Relaxed structures from a DFT study of these cases:
- a 2-atom Ta cluster on Ir(111)
- a single Ta adatom on Ir(111)
- a 3-atom Ta cluster on Ir(111)
- a 4-atom Ta cluster on Ir(111)
- a 5-atom Ta cluster on Ir(111)
- a 6-atom Ta cluster on Ir(111)

They can include metastable forms and reference structures, such as a clean host or a free molecule. Learned potentials proposed many of the starting structures, and made any amorphous part.

A slab (Ir64Ta), relaxed in r2SCAN+rVV10 with the first 32 atoms held:
65
Lattice="10.8442 0 0 5.4221 9.3913 0 0 0 25.1" pbc="T T F"
Ir 1.356 0.783 2
Ir 4.067 0.783 2
Ir 6.778 0.783 2
Ir 9.489 0.783 2
Ir 2.711 3.13 2
Ir 5.422 3.13 2
Ir 8.133 3.13 2
Ir 10.844 3.13 2
Ir 4.067 5.478 2
Ir 6.778 5.478 2
Ir 9.489 5.478 2
Ir 12.2 5.478 2
Ir 5.422 7.826 2
Ir 8.133 7.826 2
Ir 10.844 7.826 2
Ir 13.555 7.826 2
Ir 2.711 1.565 4.214
Ir 5.422 1.565 4.214
Ir 8.133 1.565 4.214
Ir 10.844 1.565 4.214
Ir 4.067 3.913 4.214
Ir 6.778 3.913 4.214
Ir 9.489 3.913 4.214
Ir 12.2 3.913 4.214
Ir 5.422 6.261 4.214
Ir 8.133 6.261 4.214
Ir 10.844 6.261 4.214
Ir 13.555 6.261 4.214
Ir 6.778 8.609 4.214
Ir 9.489 8.609 4.214
Ir 12.2 8.609 4.214
Ir 14.911 8.609 4.214
Ir 10.843 0.003 6.386
Ir 4.056 2.353 6.393
Ir 6.787 2.353 6.393
Ir 9.491 2.358 6.39
Ir 12.196 2.358 6.389
Ir 5.421 4.696 6.398
Ir 8.144 4.692 6.39
Ir 10.843 4.695 6.402
Ir 13.543 4.691 6.39
Ir 6.779 7.041 6.386
Ir 9.495 7.036 6.389
Ir 12.19 7.035 6.39
Ir 14.906 7.041 6.386
Ir 8.131 9.39 6.399
Ir 10.843 9.38 6.393
Ir 13.555 9.39 6.398
Ir 1.361 0.766 8.566
Ir 4.072 0.785 8.564
Ir 6.774 0.786 8.564
Ir 9.482 0.767 8.566
Ir 2.736 3.116 8.573
Ir 5.423 3.126 8.564
Ir 8.11 3.117 8.574
Ir 4.082 5.481 8.566
Ir 6.761 5.48 8.566
Ir 5.422 7.826 8.558
Ir 8.121 7.839 8.566
Ir 13.566 7.838 8.566
Ir 10.845 7.855 8.573
Ir 10.846 3.021 8.674
Ir 9.395 5.534 8.674
Ir 12.291 5.531 8.675
Ta 10.84 4.694 10.38

A slab (Ir64Ta), relaxed in RPBE with the first 32 atoms held:
65
Lattice="10.9924 0 0 5.4962 9.5197 0 0 0 25.4431" pbc="T T F"
Ir 1.375 0.794 2.027
Ir 4.122 0.794 2.027
Ir 6.871 0.794 2.027
Ir 9.619 0.794 2.027
Ir 2.748 3.173 2.027
Ir 5.496 3.173 2.027
Ir 8.244 3.173 2.027
Ir 10.992 3.173 2.027
Ir 4.122 5.553 2.027
Ir 6.871 5.553 2.027
Ir 9.619 5.553 2.027
Ir 12.367 5.553 2.027
Ir 5.496 7.933 2.027
Ir 8.244 7.933 2.027
Ir 10.992 7.933 2.027
Ir 13.74 7.933 2.027
Ir 2.748 1.586 4.272
Ir 5.496 1.586 4.272
Ir 8.244 1.586 4.272
Ir 10.992 1.586 4.272
Ir 4.122 3.966 4.272
Ir 6.871 3.966 4.272
Ir 9.619 3.966 4.272
Ir 12.367 3.966 4.272
Ir 5.496 6.347 4.272
Ir 8.244 6.347 4.272
Ir 10.992 6.347 4.272
Ir 13.74 6.347 4.272
Ir 6.871 8.727 4.272
Ir 9.619 8.727 4.272
Ir 12.367 8.727 4.272
Ir 15.115 8.727 4.272
Ir 2.747 -0.001 6.481
Ir 10.993 0.004 6.47
Ir 4.113 2.386 6.476
Ir 6.88 2.385 6.476
Ir 9.622 2.392 6.476
Ir 12.364 2.392 6.476
Ir 5.497 4.762 6.481
Ir 8.257 4.757 6.476
Ir 10.993 4.76 6.48
Ir 13.729 4.757 6.476
Ir 6.874 7.138 6.47
Ir 9.628 7.131 6.476
Ir 12.358 7.131 6.476
Ir 15.112 7.138 6.47
Ir 10.993 9.509 6.476
Ir 13.743 9.519 6.481
Ir 1.379 0.779 8.68
Ir 4.126 0.796 8.677
Ir 6.865 0.796 8.677
Ir 9.614 0.778 8.679
Ir 2.775 3.157 8.686
Ir 5.496 3.168 8.676
Ir 8.216 3.157 8.686
Ir 4.138 5.557 8.68
Ir 6.855 5.557 8.679
Ir 5.496 7.933 8.671
Ir 8.234 7.944 8.679
Ir 13.751 7.945 8.68
Ir 10.992 7.965 8.686
Ir 10.991 3.064 8.8
Ir 9.523 5.607 8.8
Ir 12.462 5.608 8.799
Ta 10.993 4.76 10.522

A slab (Ir64Ta), relaxed in PBEsol with the first 32 atoms held:
65
Lattice="10.834 0 0 5.417 9.3825 0 0 0 25.0764" pbc="T T F"
Ir 1.355 0.782 1.998
Ir 4.063 0.782 1.998
Ir 6.772 0.782 1.998
Ir 9.48 0.782 1.998
Ir 2.708 3.127 1.998
Ir 5.417 3.127 1.998
Ir 8.125 3.127 1.998
Ir 10.834 3.127 1.998
Ir 4.063 5.473 1.998
Ir 6.772 5.473 1.998
Ir 9.48 5.473 1.998
Ir 12.188 5.473 1.998
Ir 5.417 7.819 1.998
Ir 8.125 7.819 1.998
Ir 10.834 7.819 1.998
Ir 13.542 7.819 1.998
Ir 2.708 1.564 4.21
Ir 5.417 1.564 4.21
Ir 8.125 1.564 4.21
Ir 10.834 1.564 4.21
Ir 4.063 3.909 4.21
Ir 6.772 3.909 4.21
Ir 9.48 3.909 4.21
Ir 12.189 3.909 4.21
Ir 5.417 6.255 4.21
Ir 8.125 6.255 4.21
Ir 10.834 6.255 4.21
Ir 13.542 6.255 4.21
Ir 6.772 8.601 4.21
Ir 9.48 8.601 4.21
Ir 12.188 8.601 4.21
Ir 14.897 8.601 4.21
Ir 2.708 -0.001 6.393
Ir 8.127 -0.001 6.393
Ir 10.835 0.004 6.383
Ir 4.055 2.351 6.389
Ir 6.78 2.351 6.389
Ir 9.482 2.356 6.387
Ir 12.187 2.356 6.387
Ir 5.418 4.693 6.393
Ir 8.136 4.688 6.387
Ir 10.835 4.692 6.394
Ir 13.534 4.688 6.387
Ir 6.775 7.036 6.383
Ir 9.488 7.031 6.387
Ir 12.181 7.031 6.387
Ir 14.894 7.036 6.383
Ir 10.834 9.373 6.389
Ir 1.359 0.767 8.558
Ir 4.067 0.784 8.555
Ir 6.767 0.784 8.555
Ir 9.475 0.767 8.558
Ir 2.733 3.114 8.567
Ir 5.417 3.123 8.555
Ir 8.102 3.114 8.567
Ir 4.078 5.477 8.558
Ir 6.756 5.477 8.558
Ir 5.418 7.819 8.551
Ir 8.115 7.831 8.558
Ir 10.834 7.847 8.567
Ir 13.554 7.83 8.558
Ir 10.834 3.022 8.659
Ir 9.389 5.526 8.659
Ir 12.279 5.525 8.66
Ta 10.833 4.691 10.371

A slab (Ir64Ta2, net moment 0.5 μB), relaxed in r2SCAN+rVV10 with the first 32 atoms held:
66
Lattice="10.8442 0 0 5.4221 9.3913 0 0 0 25.1" pbc="T T F"
Ir 1.356 0.783 2
Ir 4.067 0.783 2
Ir 6.778 0.783 2
Ir 9.489 0.783 2
Ir 2.711 3.13 2
Ir 5.422 3.13 2
Ir 8.133 3.13 2
Ir 10.844 3.13 2
Ir 4.067 5.478 2
Ir 6.778 5.478 2
Ir 9.489 5.478 2
Ir 12.2 5.478 2
Ir 5.422 7.826 2
Ir 8.133 7.826 2
Ir 10.844 7.826 2
Ir 13.555 7.826 2
Ir 2.711 1.565 4.214
Ir 5.422 1.565 4.214
Ir 8.133 1.565 4.214
Ir 10.844 1.565 4.214
Ir 4.067 3.913 4.214
Ir 6.778 3.913 4.214
Ir 9.489 3.913 4.214
Ir 12.2 3.913 4.214
Ir 5.422 6.261 4.214
Ir 8.133 6.261 4.214
Ir 10.844 6.261 4.214
Ir 13.555 6.261 4.214
Ir 6.778 8.609 4.214
Ir 9.489 8.609 4.214
Ir 12.2 8.609 4.214
Ir 14.911 8.609 4.214
Ir 2.709 0.007 6.394
Ir 10.846 0.007 6.393
Ir 4.062 2.36 6.386
Ir 6.778 2.355 6.388
Ir 9.495 2.36 6.388
Ir 12.199 2.37 6.388
Ir 5.418 4.691 6.388
Ir 8.136 4.691 6.388
Ir 10.849 4.694 6.394
Ir 13.549 4.694 6.394
Ir 4.06 7.034 6.389
Ir 6.777 7.042 6.383
Ir 9.494 7.035 6.388
Ir 12.199 7.015 6.417
Ir 10.841 9.383 6.394
Ir 13.559 9.383 6.394
Ir 1.355 0.763 8.572
Ir 4.08 0.763 8.567
Ir 6.778 0.788 8.56
Ir 9.475 0.764 8.567
Ir 5.443 3.117 8.581
Ir 8.113 3.119 8.58
Ir 6.775 5.487 8.562
Ir 5.427 7.842 8.561
Ir 8.123 7.842 8.561
Ir 10.838 7.857 8.57
Ir 13.559 7.856 8.569
Ir 2.738 3.017 8.681
Ir 10.819 3.018 8.691
Ir 4.157 5.537 8.654
Ir 9.394 5.54 8.652
Ir 12.196 5.54 8.739
Ta 2.891 4.589 10.451
Ta 10.652 4.597 10.454

A slab (Ir64Ta2), relaxed in RPBE with the first 32 atoms held:
66
Lattice="10.9924 0 0 5.4962 9.5197 0 0 0 25.4431" pbc="T T F"
Ir 1.375 0.794 2.027
Ir 4.122 0.794 2.027
Ir 6.871 0.794 2.027
Ir 9.619 0.794 2.027
Ir 2.748 3.173 2.027
Ir 5.496 3.173 2.027
Ir 8.244 3.173 2.027
Ir 10.992 3.173 2.027
Ir 4.122 5.553 2.027
Ir 6.871 5.553 2.027
Ir 9.619 5.553 2.027
Ir 12.367 5.553 2.027
Ir 5.496 7.933 2.027
Ir 8.244 7.933 2.027
Ir 10.992 7.933 2.027
Ir 13.74 7.933 2.027
Ir 2.748 1.586 4.272
Ir 5.496 1.586 4.272
Ir 8.244 1.586 4.272
Ir 10.992 1.586 4.272
Ir 4.122 3.966 4.272
Ir 6.871 3.966 4.272
Ir 9.619 3.966 4.272
Ir 12.367 3.966 4.272
Ir 5.496 6.347 4.272
Ir 8.244 6.347 4.272
Ir 10.992 6.347 4.272
Ir 13.74 6.347 4.272
Ir 6.871 8.727 4.272
Ir 9.619 8.727 4.272
Ir 12.367 8.727 4.272
Ir 15.115 8.727 4.272
Ir 2.746 0.007 6.477
Ir 10.995 0.007 6.478
Ir 4.115 2.394 6.472
Ir 6.87 2.388 6.473
Ir 9.624 2.393 6.471
Ir 12.367 2.404 6.473
Ir 5.492 4.756 6.472
Ir 8.249 4.756 6.473
Ir 10.999 4.759 6.477
Ir 13.734 4.759 6.477
Ir 6.871 7.138 6.467
Ir 9.625 7.13 6.474
Ir 12.366 7.108 6.505
Ir 15.108 7.13 6.473
Ir 10.989 9.511 6.477
Ir 13.744 9.511 6.477
Ir 1.374 0.773 8.685
Ir 4.135 0.774 8.679
Ir 6.87 0.799 8.673
Ir 9.605 0.773 8.679
Ir 5.518 3.161 8.692
Ir 8.222 3.16 8.693
Ir 6.872 5.566 8.673
Ir 8.238 7.949 8.674
Ir 5.505 7.95 8.674
Ir 10.988 7.967 8.682
Ir 13.746 7.967 8.682
Ir 2.775 3.056 8.815
Ir 10.964 3.056 8.808
Ir 4.222 5.617 8.782
Ir 9.521 5.615 8.785
Ir 12.368 5.619 8.875
Ta 10.803 4.65 10.591
Ta 2.945 4.656 10.592

A slab (Ir64Ta2), relaxed in PBEsol with the first 32 atoms held:
66
Lattice="10.834 0 0 5.417 9.3825 0 0 0 25.0764" pbc="T T F"
Ir 1.355 0.782 1.998
Ir 4.063 0.782 1.998
Ir 6.772 0.782 1.998
Ir 9.48 0.782 1.998
Ir 2.708 3.127 1.998
Ir 5.417 3.127 1.998
Ir 8.125 3.127 1.998
Ir 10.834 3.127 1.998
Ir 4.063 5.473 1.998
Ir 6.772 5.473 1.998
Ir 9.48 5.473 1.998
Ir 12.188 5.473 1.998
Ir 5.417 7.819 1.998
Ir 8.125 7.819 1.998
Ir 10.834 7.819 1.998
Ir 13.542 7.819 1.998
Ir 2.708 1.564 4.21
Ir 5.417 1.564 4.21
Ir 8.125 1.564 4.21
Ir 10.834 1.564 4.21
Ir 4.063 3.909 4.21
Ir 6.772 3.909 4.21
Ir 9.48 3.909 4.21
Ir 12.189 3.909 4.21
Ir 5.417 6.255 4.21
Ir 8.125 6.255 4.21
Ir 10.834 6.255 4.21
Ir 13.542 6.255 4.21
Ir 6.772 8.601 4.21
Ir 9.48 8.601 4.21
Ir 12.188 8.601 4.21
Ir 14.897 8.601 4.21
Ir 2.707 0.006 6.388
Ir 10.836 0.006 6.389
Ir 4.058 2.357 6.384
Ir 6.771 2.352 6.384
Ir 9.484 2.357 6.383
Ir 12.189 2.367 6.384
Ir 5.414 4.687 6.384
Ir 8.129 4.687 6.385
Ir 10.84 4.691 6.389
Ir 13.537 4.691 6.389
Ir 6.771 7.036 6.38
Ir 9.486 7.029 6.385
Ir 12.188 7.011 6.411
Ir 14.891 7.029 6.385
Ir 10.831 9.376 6.388
Ir 13.546 9.375 6.388
Ir 1.354 0.761 8.562
Ir 4.076 0.764 8.558
Ir 6.771 0.787 8.552
Ir 9.467 0.763 8.558
Ir 5.437 3.115 8.572
Ir 8.105 3.115 8.573
Ir 4.155 5.532 8.641
Ir 6.772 5.484 8.554
Ir 9.389 5.531 8.643
Ir 5.425 7.835 8.553
Ir 8.119 7.835 8.553
Ir 10.829 7.85 8.562
Ir 13.548 7.851 8.562
Ir 2.732 3.017 8.674
Ir 10.81 3.018 8.666
Ir 12.19 5.536 8.723
Ta 2.894 4.594 10.444
Ta 10.652 4.588 10.442

A slab (Ir64Ta3), relaxed in r2SCAN+rVV10 with the first 32 atoms held:
67
Lattice="10.8442 0 0 5.4221 9.3913 0 0 0 25.1" pbc="T T F"
Ir 1.356 0.783 2
Ir 4.067 0.783 2
Ir 6.778 0.783 2
Ir 9.489 0.783 2
Ir 2.711 3.13 2
Ir 5.422 3.13 2
Ir 8.133 3.13 2
Ir 10.844 3.13 2
Ir 4.067 5.478 2
Ir 6.778 5.478 2
Ir 9.489 5.478 2
Ir 12.2 5.478 2
Ir 5.422 7.826 2
Ir 8.133 7.826 2
Ir 10.844 7.826 2
Ir 13.555 7.826 2
Ir 2.711 1.565 4.214
Ir 5.422 1.565 4.214
Ir 8.133 1.565 4.214
Ir 10.844 1.565 4.214
Ir 4.067 3.913 4.214
Ir 6.778 3.913 4.214
Ir 9.489 3.913 4.214
Ir 12.2 3.913 4.214
Ir 5.422 6.261 4.214
Ir 8.133 6.261 4.214
Ir 10.844 6.261 4.214
Ir 13.555 6.261 4.214
Ir 6.778 8.609 4.214
Ir 9.489 8.609 4.214
Ir 12.2 8.609 4.214
Ir 14.911 8.609 4.214
Ir 2.711 0.017 6.394
Ir 5.419 0.006 6.391
Ir 8.133 0 6.392
Ir 10.847 0.006 6.391
Ir 6.771 2.347 6.391
Ir 9.495 2.347 6.39
Ir 1.363 2.352 6.393
Ir 4.059 2.352 6.393
Ir 2.711 4.687 6.393
Ir 5.407 4.687 6.394
Ir 8.133 4.694 6.394
Ir 10.859 4.687 6.394
Ir 6.776 7.044 6.394
Ir 9.489 7.044 6.394
Ir 12.204 7.038 6.391
Ir 14.906 7.038 6.39
Ir 6.799 0.77 8.581
Ir 9.468 0.77 8.581
Ir 8.133 3.131 8.57
Ir 6.793 5.487 8.57
Ir 9.473 5.487 8.57
Ir 5.423 7.825 8.57
Ir 8.133 7.808 8.57
Ir 10.843 7.825 8.57
Ir 13.555 7.85 8.581
Ir 1.337 0.685 8.678
Ir 4.085 0.685 8.677
Ir 2.711 3.13 8.653
Ir 5.516 3.163 8.677
Ir 10.75 3.163 8.677
Ir 4.142 5.543 8.677
Ir 12.124 5.543 8.677
Ta 4.235 2.25 10.504
Ta 12.03 2.25 10.505
Ta 13.555 4.89 10.504

A slab (Ir64Ta3, net moment 2.6 μB), relaxed in r2SCAN+rVV10 with the first 32 atoms held:
67
Lattice="10.8442 0 0 5.4221 9.3913 0 0 0 25.1" pbc="T T F"
Ir 1.356 0.783 2
Ir 4.067 0.783 2
Ir 6.778 0.783 2
Ir 9.489 0.783 2
Ir 2.711 3.13 2
Ir 5.422 3.13 2
Ir 8.133 3.13 2
Ir 10.844 3.13 2
Ir 4.067 5.478 2
Ir 6.778 5.478 2
Ir 9.489 5.478 2
Ir 12.2 5.478 2
Ir 5.422 7.826 2
Ir 8.133 7.826 2
Ir 10.844 7.826 2
Ir 13.555 7.826 2
Ir 2.711 1.565 4.214
Ir 5.422 1.565 4.214
Ir 8.133 1.565 4.214
Ir 10.844 1.565 4.214
Ir 4.067 3.913 4.214
Ir 6.778 3.913 4.214
Ir 9.489 3.913 4.214
Ir 12.2 3.913 4.214
Ir 5.422 6.261 4.214
Ir 8.133 6.261 4.214
Ir 10.844 6.261 4.214
Ir 13.555 6.261 4.214
Ir 6.778 8.609 4.214
Ir 9.489 8.609 4.214
Ir 12.2 8.609 4.214
Ir 14.911 8.609 4.214
Ir 0.02 0.011 6.406
Ir 2.711 0.008 6.386
Ir 5.402 0.011 6.406
Ir 8.133 0.009 6.394
Ir 1.363 2.344 6.386
Ir 4.059 2.344 6.386
Ir 6.771 2.344 6.39
Ir 9.496 2.344 6.39
Ir 2.711 4.673 6.406
Ir 5.415 4.692 6.389
Ir 8.133 4.696 6.383
Ir 10.851 4.692 6.389
Ir 4.074 7.039 6.394
Ir 12.192 7.039 6.394
Ir 6.778 7.051 6.39
Ir 9.489 7.051 6.39
Ir 6.806 0.775 8.572
Ir 9.461 0.775 8.572
Ir 8.133 3.133 8.561
Ir 5.497 3.174 8.65
Ir 10.77 3.174 8.65
Ir 4.074 5.506 8.572
Ir 6.78 5.477 8.561
Ir 9.486 5.477 8.561
Ir 12.192 5.506 8.572
Ir 5.402 7.806 8.572
Ir 10.865 7.806 8.572
Ir 13.555 7.826 8.562
Ir 1.289 0.744 8.709
Ir 4.133 0.744 8.709
Ir 2.711 3.207 8.709
Ir 8.133 7.74 8.65
Ta 4.135 2.387 10.595
Ta 12.131 2.388 10.595
Ta 8.133 9.312 10.595

A slab (Ir64Ta3, net moment 1.9 μB), relaxed in RPBE with the first 32 atoms held:
67
Lattice="10.9924 0 0 5.4962 9.5197 0 0 0 25.4431" pbc="T T F"
Ir 1.375 0.794 2.027
Ir 4.122 0.794 2.027
Ir 6.871 0.794 2.027
Ir 9.619 0.794 2.027
Ir 2.748 3.173 2.027
Ir 5.496 3.173 2.027
Ir 8.244 3.173 2.027
Ir 10.992 3.173 2.027
Ir 4.122 5.553 2.027
Ir 6.871 5.553 2.027
Ir 9.619 5.553 2.027
Ir 12.367 5.553 2.027
Ir 5.496 7.933 2.027
Ir 8.244 7.933 2.027
Ir 10.992 7.933 2.027
Ir 13.74 7.933 2.027
Ir 2.748 1.586 4.272
Ir 5.496 1.586 4.272
Ir 8.244 1.586 4.272
Ir 10.992 1.586 4.272
Ir 4.122 3.966 4.272
Ir 6.871 3.966 4.272
Ir 9.619 3.966 4.272
Ir 12.367 3.966 4.272
Ir 5.496 6.347 4.272
Ir 8.244 6.347 4.272
Ir 10.992 6.347 4.272
Ir 13.74 6.347 4.272
Ir 6.871 8.727 4.272
Ir 9.619 8.727 4.272
Ir 12.367 8.727 4.272
Ir 15.115 8.727 4.272
Ir 0.022 0.013 6.492
Ir 2.748 0.009 6.471
Ir 5.475 0.013 6.492
Ir 8.244 0.008 6.473
Ir 1.382 2.375 6.471
Ir 4.114 2.375 6.471
Ir 6.862 2.377 6.474
Ir 9.627 2.377 6.474
Ir 2.748 4.735 6.492
Ir 5.489 4.754 6.474
Ir 8.245 4.76 6.468
Ir 11 4.754 6.474
Ir 4.129 7.136 6.473
Ir 6.872 7.149 6.474
Ir 9.617 7.149 6.474
Ir 12.359 7.136 6.473
Ir 6.904 0.785 8.684
Ir 9.585 0.785 8.684
Ir 8.244 3.175 8.674
Ir 4.132 5.587 8.684
Ir 6.872 5.552 8.674
Ir 9.617 5.553 8.674
Ir 12.357 5.587 8.684
Ir 5.472 7.908 8.684
Ir 11.017 7.908 8.684
Ir 13.741 7.933 8.672
Ir 1.3 0.75 8.844
Ir 4.197 0.75 8.844
Ir 5.577 3.22 8.776
Ir 10.911 3.22 8.776
Ir 2.748 3.259 8.843
Ir 8.244 7.84 8.776
Ta 4.201 2.426 10.722
Ta 12.288 2.425 10.722
Ta 8.245 9.429 10.723

A slab (Ir64Ta3, net moment 1.6 μB), relaxed in PBEsol with the first 32 atoms held:
67
Lattice="10.834 0 0 5.417 9.3825 0 0 0 25.0764" pbc="T T F"
Ir 1.355 0.782 1.998
Ir 4.063 0.782 1.998
Ir 6.772 0.782 1.998
Ir 9.48 0.782 1.998
Ir 2.708 3.127 1.998
Ir 5.417 3.127 1.998
Ir 8.125 3.127 1.998
Ir 10.834 3.127 1.998
Ir 4.063 5.473 1.998
Ir 6.772 5.473 1.998
Ir 9.48 5.473 1.998
Ir 12.188 5.473 1.998
Ir 5.417 7.819 1.998
Ir 8.125 7.819 1.998
Ir 10.834 7.819 1.998
Ir 13.542 7.819 1.998
Ir 2.708 1.564 4.21
Ir 5.417 1.564 4.21
Ir 8.125 1.564 4.21
Ir 10.834 1.564 4.21
Ir 4.063 3.909 4.21
Ir 6.772 3.909 4.21
Ir 9.48 3.909 4.21
Ir 12.189 3.909 4.21
Ir 5.417 6.255 4.21
Ir 8.125 6.255 4.21
Ir 10.834 6.255 4.21
Ir 13.542 6.255 4.21
Ir 6.772 8.601 4.21
Ir 9.48 8.601 4.21
Ir 12.188 8.601 4.21
Ir 14.897 8.601 4.21
Ir 0.018 0.01 6.401
Ir 2.709 0.009 6.383
Ir 5.4 0.01 6.401
Ir 8.126 0.007 6.386
Ir 1.362 2.341 6.383
Ir 4.055 2.341 6.383
Ir 6.764 2.342 6.386
Ir 9.487 2.342 6.386
Ir 2.709 4.671 6.401
Ir 5.41 4.687 6.386
Ir 8.126 4.691 6.381
Ir 10.841 4.686 6.386
Ir 4.069 7.034 6.385
Ir 6.772 7.045 6.386
Ir 9.479 7.045 6.386
Ir 12.182 7.034 6.385
Ir 6.801 0.774 8.563
Ir 9.45 0.774 8.563
Ir 8.126 3.129 8.553
Ir 5.496 3.173 8.645
Ir 10.755 3.173 8.645
Ir 4.071 5.503 8.563
Ir 6.773 5.472 8.553
Ir 9.479 5.473 8.553
Ir 12.181 5.503 8.563
Ir 8.126 7.728 8.644
Ir 5.396 7.797 8.563
Ir 10.856 7.797 8.563
Ir 13.543 7.819 8.553
Ir 1.285 0.742 8.701
Ir 4.132 0.742 8.701
Ir 2.708 3.208 8.701
Ta 4.142 2.392 10.568
Ta 12.109 2.391 10.568
Ta 8.126 9.291 10.567

A slab (Ir64Ta4, net moment 0.7 μB), relaxed in r2SCAN+rVV10 with the first 32 atoms held:
68
Lattice="10.8442 0 0 5.4221 9.3913 0 0 0 25.1" pbc="T T F"
Ir 1.356 0.783 2
Ir 4.067 0.783 2
Ir 6.778 0.783 2
Ir 9.489 0.783 2
Ir 2.711 3.13 2
Ir 5.422 3.13 2
Ir 8.133 3.13 2
Ir 10.844 3.13 2
Ir 4.067 5.478 2
Ir 6.778 5.478 2
Ir 9.489 5.478 2
Ir 12.2 5.478 2
Ir 5.422 7.826 2
Ir 8.133 7.826 2
Ir 10.844 7.826 2
Ir 13.555 7.826 2
Ir 2.711 1.565 4.214
Ir 5.422 1.565 4.214
Ir 8.133 1.565 4.214
Ir 10.844 1.565 4.214
Ir 4.067 3.913 4.214
Ir 6.778 3.913 4.214
Ir 9.489 3.913 4.214
Ir 12.2 3.913 4.214
Ir 5.422 6.261 4.214
Ir 8.133 6.261 4.214
Ir 10.844 6.261 4.214
Ir 13.555 6.261 4.214
Ir 6.778 8.609 4.214
Ir 9.489 8.609 4.214
Ir 12.2 8.609 4.214
Ir 14.911 8.609 4.214
Ir 2.706 0.015 6.405
Ir 5.427 0.015 6.405
Ir 1.37 2.342 6.413
Ir 6.764 2.342 6.413
Ir 9.489 2.341 6.384
Ir 4.067 2.361 6.415
Ir 2.708 4.686 6.354
Ir 5.425 4.686 6.354
Ir 8.138 4.679 6.364
Ir 10.84 4.679 6.364
Ir 4.067 7.039 6.373
Ir 6.777 7.045 6.396
Ir 12.201 7.045 6.396
Ir 9.489 7.056 6.389
Ir 5.418 9.379 6.413
Ir 13.559 9.379 6.413
Ir 4.067 5.537 8.524
Ir 9.489 5.472 8.549
Ir 1.363 0.797 8.595
Ir 6.771 0.797 8.595
Ir 8.173 3.115 8.565
Ir 10.804 3.115 8.565
Ir 6.88 5.518 8.579
Ir 12.098 5.518 8.579
Ir 8.164 7.849 8.573
Ir 10.813 7.849 8.573
Ir 4.067 0.768 8.716
Ir 9.489 0.782 8.735
Ir 2.604 3.19 8.774
Ir 5.53 3.19 8.774
Ir 5.54 7.809 8.828
Ir 13.438 7.809 8.828
Ta 4.067 2.504 10.544
Ta 5.394 5.392 10.592
Ta 13.583 5.391 10.591
Ta 14.911 8.4 10.596

A slab (Ir64Ta4, net moment 1.8 μB), relaxed in r2SCAN+rVV10 with the first 32 atoms held:
68
Lattice="10.8442 0 0 5.4221 9.3913 0 0 0 25.1" pbc="T T F"
Ir 1.356 0.783 2
Ir 4.067 0.783 2
Ir 6.778 0.783 2
Ir 9.489 0.783 2
Ir 2.711 3.13 2
Ir 5.422 3.13 2
Ir 8.133 3.13 2
Ir 10.844 3.13 2
Ir 4.067 5.478 2
Ir 6.778 5.478 2
Ir 9.489 5.478 2
Ir 12.2 5.478 2
Ir 5.422 7.826 2
Ir 8.133 7.826 2
Ir 10.844 7.826 2
Ir 13.555 7.826 2
Ir 2.711 1.565 4.214
Ir 5.422 1.565 4.214
Ir 8.133 1.565 4.214
Ir 10.844 1.565 4.214
Ir 4.067 3.913 4.214
Ir 6.778 3.913 4.214
Ir 9.489 3.913 4.214
Ir 12.2 3.913 4.214
Ir 5.422 6.261 4.214
Ir 8.133 6.261 4.214
Ir 10.844 6.261 4.214
Ir 13.555 6.261 4.214
Ir 6.778 8.609 4.214
Ir 9.489 8.609 4.214
Ir 12.2 8.609 4.214
Ir 14.911 8.609 4.214
Ir 0.005 0.007 6.384
Ir 8.129 0.007 6.384
Ir 4.067 2.356 6.401
Ir 6.799 2.36 6.412
Ir 9.489 2.359 6.391
Ir 12.178 2.36 6.412
Ir 2.707 4.688 6.383
Ir 5.426 4.688 6.384
Ir 8.143 4.69 6.391
Ir 10.835 4.69 6.391
Ir 4.067 7.044 6.38
Ir 6.786 7.044 6.384
Ir 9.489 7.019 6.412
Ir 12.191 7.044 6.384
Ir 8.126 9.387 6.401
Ir 10.851 9.387 6.401
Ir 9.489 0.698 8.608
Ir 1.371 0.763 8.576
Ir 4.067 0.783 8.564
Ir 6.763 0.763 8.576
Ir 2.736 3.127 8.576
Ir 5.397 3.127 8.576
Ir 4.067 5.482 8.557
Ir 6.704 5.521 8.608
Ir 12.274 5.521 8.608
Ir 5.419 7.824 8.557
Ir 8.123 7.849 8.576
Ir 10.854 7.849 8.576
Ir 13.558 7.824 8.557
Ir 8.069 3.093 8.74
Ir 10.909 3.093 8.74
Ir 9.489 5.553 8.74
Ta 9.489 2.207 10.631
Ta 8.011 4.766 10.631
Ta 10.966 4.766 10.631
Ta 9.489 3.913 12.589
